Relaxed structures: amorphous In39Ga35Zn26 oxide

A learned potential made each cell by melting and quenching, and DFT then relaxed it at 0 K.

A cell of the glass, with its volume free (Ga15In17O59Zn11), relaxed in r2SCAN+rVV10:
102
Lattice="10.7654 0 0 0 10.7654 0 0 0 10.7654" pbc="T T T"
Zn 1.33 2.25 0.321
In 4.749 1.301 0.525
O 9.279 2.446 0.534
In 1.015 5.465 0.671
In 0.743 10.184 0.672
In 3.743 9.105 0.834
Ga 7.592 1.86 0.918
O 6.083 3.007 0.884
O 9.885 6.271 0.909
O 9.673 9.274 0.903
Ga 8.344 5.209 1.149
Zn 6.168 7.46 1.331
O 2.968 2.02 1.49
O 7.274 9.026 1.645
O 3.971 4.56 1.734
O 6.573 5.6 1.657
O 0.441 1.136 1.913
O 0.973 3.782 1.918
O 4.793 10.575 2.042
O 1.837 6.594 2.181
Ga 10.191 2.713 2.347
O 2.136 9.655 2.263
Ga 5.723 4.067 2.353
O 8.915 4.144 2.526
O 4.516 7.797 2.511
O 7.388 1.151 2.633
Ga 8.979 8.693 2.621
Ga 6.456 10.301 2.744
Ga 2.643 3.414 2.77
Zn 3.599 6.135 2.868
Zn 2.033 0.634 3.125
Ga 1.479 8.119 3.066
O 8.184 7.108 3.327
O 10.551 8.235 3.618
Zn 9.306 5.587 3.758
O 5.345 3.188 3.884
O 8.861 10.059 3.935
O 2.909 4.778 4.132
Zn 8.523 1.154 4.229
O 10.003 2.408 4.238
O 2.39 2.212 4.284
Ga 4.494 8.396 4.308
O 6.226 9.357 4.397
O 2.535 7.767 4.657
O 1.115 10.585 4.78
O 5.194 6.82 5.093
In 7.206 7.309 5.148
Ga 10.184 9.526 5.117
Zn 6.806 3.27 5.151
O 7.913 4.863 5.181
O 10.488 5.63 5.319
O 3.866 9.879 5.262
In 1.793 5.935 5.508
In 3.784 3.094 5.626
O 7.229 1.357 5.732
In 0.627 1.757 5.683
Ga 2.175 9.439 5.885
In 5.621 10.741 6.022
O 8.654 8.335 6.247
Ga 9.283 4.475 6.319
O 0.55 8.509 6.271
O 10 0.318 6.502
O 5.549 3.973 6.496
O 2.992 4.709 6.842
O 4.583 1.511 7.023
In 4.806 5.882 7.008
O 1.994 2.349 7.238
O 10.403 3.319 7.18
In 10.101 7.087 7.177
Zn 8.354 0.95 7.397
O 6.433 7.135 7.614
O 2.122 10.067 7.639
O 1.044 5.946 7.668
O 8.83 5.542 7.812
O 3.733 7.609 7.774
O 6.057 9.796 7.83
Ga 1.393 4.05 7.959
Zn 7.816 8.894 7.954
O 7.846 2.589 8.248
In 5.819 2.871 8.269
In 0.107 10.209 8.273
In 3.031 0.958 8.532
Ga 5.202 8.382 8.658
O 8.825 10.364 8.829
Ga 7.352 6.052 8.947
O 10.737 8.153 8.907
O 5.66 5.034 8.972
In 2.048 7.448 8.957
In 9.403 3.406 9.345
O 4.143 2.68 9.575
O 7.865 7.75 9.693
O 1.014 0.738 9.774
O 0.699 3.752 9.751
O 2.568 5.689 10.067
O 3.902 10.61 10.054
O 8.084 4.795 10.165
In 4.296 4.639 10.444
Zn 9.663 7.709 10.442
O 5.068 7.883 10.439
O 6.761 0.652 10.597
Zn 7.899 9.86 10.595
O 1.915 8.555 10.684

A cell of the glass, with its volume free (Ga15In15O56Zn11), relaxed in r2SCAN+rVV10:
97
Lattice="10.7006 0 0 0 10.7006 0 0 0 10.7006" pbc="T T T"
Ga 2.352 2.74 0.228
Zn 6.097 5.84 0.152
O 0.428 10.647 0.176
Ga 10.439 4.556 0.288
O 3.36 4.418 0.361
O 9.2 8.926 0.616
O 8.875 1.355 0.843
O 6.291 2.536 0.828
O 3.734 9.588 0.829
Ga 8.92 7.15 0.946
O 5.57 7.549 0.95
In 4.986 0.839 1.054
O 10.52 6.275 1.152
O 1.047 3.682 1.357
O 2.787 6.863 1.545
Ga 7.974 2.784 1.568
In 1.913 10.4 1.591
Ga 9.51 10.533 1.598
O 2.646 1.642 1.746
O 9.061 4.258 1.759
O 6.087 5.123 1.987
Ga 3.897 8.22 2.157
In 2.779 5.012 2.497
Ga 6.359 6.85 2.604
O 8.158 7.146 2.681
O 0.23 0.357 2.79
O 5.053 0.316 3
In 1.148 2.364 3.177
In 10.106 5.41 3.177
O 2.623 9.222 3.204
O 8.365 10.296 3.194
O 7.306 2.622 3.324
Ga 5.998 3.917 3.461
O 4.146 3.799 3.565
O 5.084 7.739 3.57
O 10.598 7.356 3.828
O 1.224 4.448 3.879
In 6.688 0.713 4.137
In 8.995 8.563 4.208
O 2.833 6.452 4.255
Zn 9.679 0.663 4.41
O 10.133 2.489 4.449
Zn 3.809 10.407 4.418
O 2.504 1.438 4.623
O 6.209 5.501 4.614
In 1.526 8.152 4.734
Ga 4.527 6.44 4.936
O 9.173 5.185 5.114
O 10.391 9.744 5.414
O 5.85 2.497 5.454
In 3.821 2.866 5.475
O 5.495 10.279 5.531
O 7.561 7.915 5.565
Zn 1.871 5.257 5.684
Ga 7.657 6.036 5.656
O 8.095 0.666 5.844
Zn 1.465 0.384 5.901
Ga 9.831 3.567 5.887
O 2.598 9.541 5.902
O 3.906 4.93 6.225
Ga 6.125 8.871 6.433
O 4.833 7.48 6.503
O 1.599 6.98 6.638
Ga 7.094 1.98 6.707
O 0.696 4.054 6.791
Zn 9.558 10.601 7.003
O 0.325 1.232 7.128
O 8.377 3.291 7.054
O 3.145 2.276 7.361
O 7.215 5.937 7.461
In 2.926 8.379 7.633
Ga 1.368 2.617 7.805
In 5.022 5.702 7.776
Zn 0.408 6.581 8.121
O 9.724 7.933 8.143
O 6.745 9.006 8.23
O 6.33 1.387 8.265
Zn 4.265 1.056 8.388
O 4.091 9.854 8.46
Zn 7.941 7.518 8.55
In 7.965 4.435 8.798
O 9.074 0.094 8.88
Ga 7.235 0.003 9.121
O 4.086 6.974 9.144
O 5.915 4.601 9.31
O 1.579 8.088 9.295
O 0.797 5.288 9.5
O 1.136 2.386 9.59
In 10.5 9.164 9.624
O 9.307 3.502 9.911
Zn 10.066 1.61 9.968
In 5.023 8.808 9.993
O 3.936 1.824 10.167
O 7.95 6.381 10.208
In 2.379 6.336 10.32
Zn 4.99 3.442 10.516
O 6.332 10.317 10.64

A cell of the glass, with its volume free (Ga15In17O59Zn11), relaxed in r2SCAN+rVV10:
102
Lattice="10.8525 0 0 0 10.8525 0 0 0 10.8525" pbc="T T T"
Ga 0.465 1.435 0.045
O 1.296 7.999 0.003
O 7.58 1.794 0.16
Ga 5.427 5.367 0.232
Zn 0.064 6.532 0.274
O 4.683 7.096 0.33
O 7.024 9.717 0.399
O 7.41 4.861 0.543
In 3.757 1.98 0.608
O 3.884 9.743 0.655
O 10.333 10.649 0.702
O 10.187 2.932 1.049
Ga 8.288 3.191 1.115
In 1.803 9.763 1.055
O 1.687 5.012 1.206
Ga 7.024 0.448 1.415
O 1.841 1.047 1.406
In 5.516 8.596 1.517
Zn 8.293 6.321 1.677
O 5.459 1.332 1.968
O 5.027 5.131 2.088
O 10.21 6.143 2.178
O 3.533 2.955 2.445
In 0.087 4.218 2.549
Ga 9.863 10.807 2.52
O 8.394 1.031 2.626
Zn 3.049 4.901 2.576
O 7.028 7.212 2.733
O 7.706 3.607 2.833
O 9.253 9.09 2.824
In 5.596 3.299 2.913
O 1.567 8.643 2.889
O 6.433 10.045 2.926
In 2.065 1.676 3.413
O 4.713 8.024 3.408
Zn 5.559 6.255 3.58
In 10.635 7.732 3.569
Ga 5.319 0.388 3.831
O 0.173 0.704 3.774
O 1.597 3.646 3.899
Ga 2.998 8.041 3.873
O 3.451 0.348 4.064
O 2.74 6.201 4.111
In 7.59 8.714 4.075
In 8.376 2.263 4.406
O 10.001 3.778 4.503
O 6.03 2.023 4.574
O 5.131 4.609 4.771
O 9.239 6.885 4.882
O 10.645 9.177 5.248
O 5.52 10.356 5.497
Ga 10.636 0.297 5.632
Ga 0.799 3.612 5.636
Ga 3.585 5.364 5.567
O 2.935 8.827 5.614
O 8.809 0.662 5.733
In 8.986 5.123 5.901
Zn 3.671 10.736 5.923
Ga 5.924 3.252 6.02
O 7.679 3.614 5.955
O 7.572 8.626 6.137
O 0.926 1.836 6.178
Ga 1.272 8.8 6.366
O 2.232 4.556 6.465
O 4.637 6.434 6.741
O 0.64 7.177 6.841
In 9.471 8.013 6.837
In 7 10.494 6.927
O 10.586 4.35 7.103
Zn 4.031 8.197 7.147
O 0.791 10.374 7.18
O 4.655 3.497 7.354
O 6.488 1.652 7.536
O 8.217 6.384 7.526
O 3.518 0.691 7.646
Zn 6.422 7.272 7.574
Zn 1.284 5.712 7.834
O 5.573 9.057 8.098
In 1.513 1.243 8.165
Ga 4.805 1.918 8.274
Zn 4.475 5.133 8.377
O 2.836 8.63 8.618
O 8.187 10.572 8.666
Ga 10.329 3.703 8.841
O 10.026 8.541 8.766
In 8.091 1.713 9.001
O 8.514 3.745 9.034
O 10.439 1.859 9.149
O 2.783 5.725 9.124
Zn 0.934 9.118 9.121
O 6.032 5.899 9.23
In 4.206 10.039 9.446
In 8.084 5.712 9.518
O 0.327 5.082 9.702
O 4.841 1.135 9.918
O 1.573 10.823 9.901
O 1.953 2.602 9.998
Zn 3.052 7.35 10.221
In 8.816 9.3 10.262
Ga 2.233 4.425 10.378
O 4.223 3.981 10.535
O 8.92 7.16 10.81
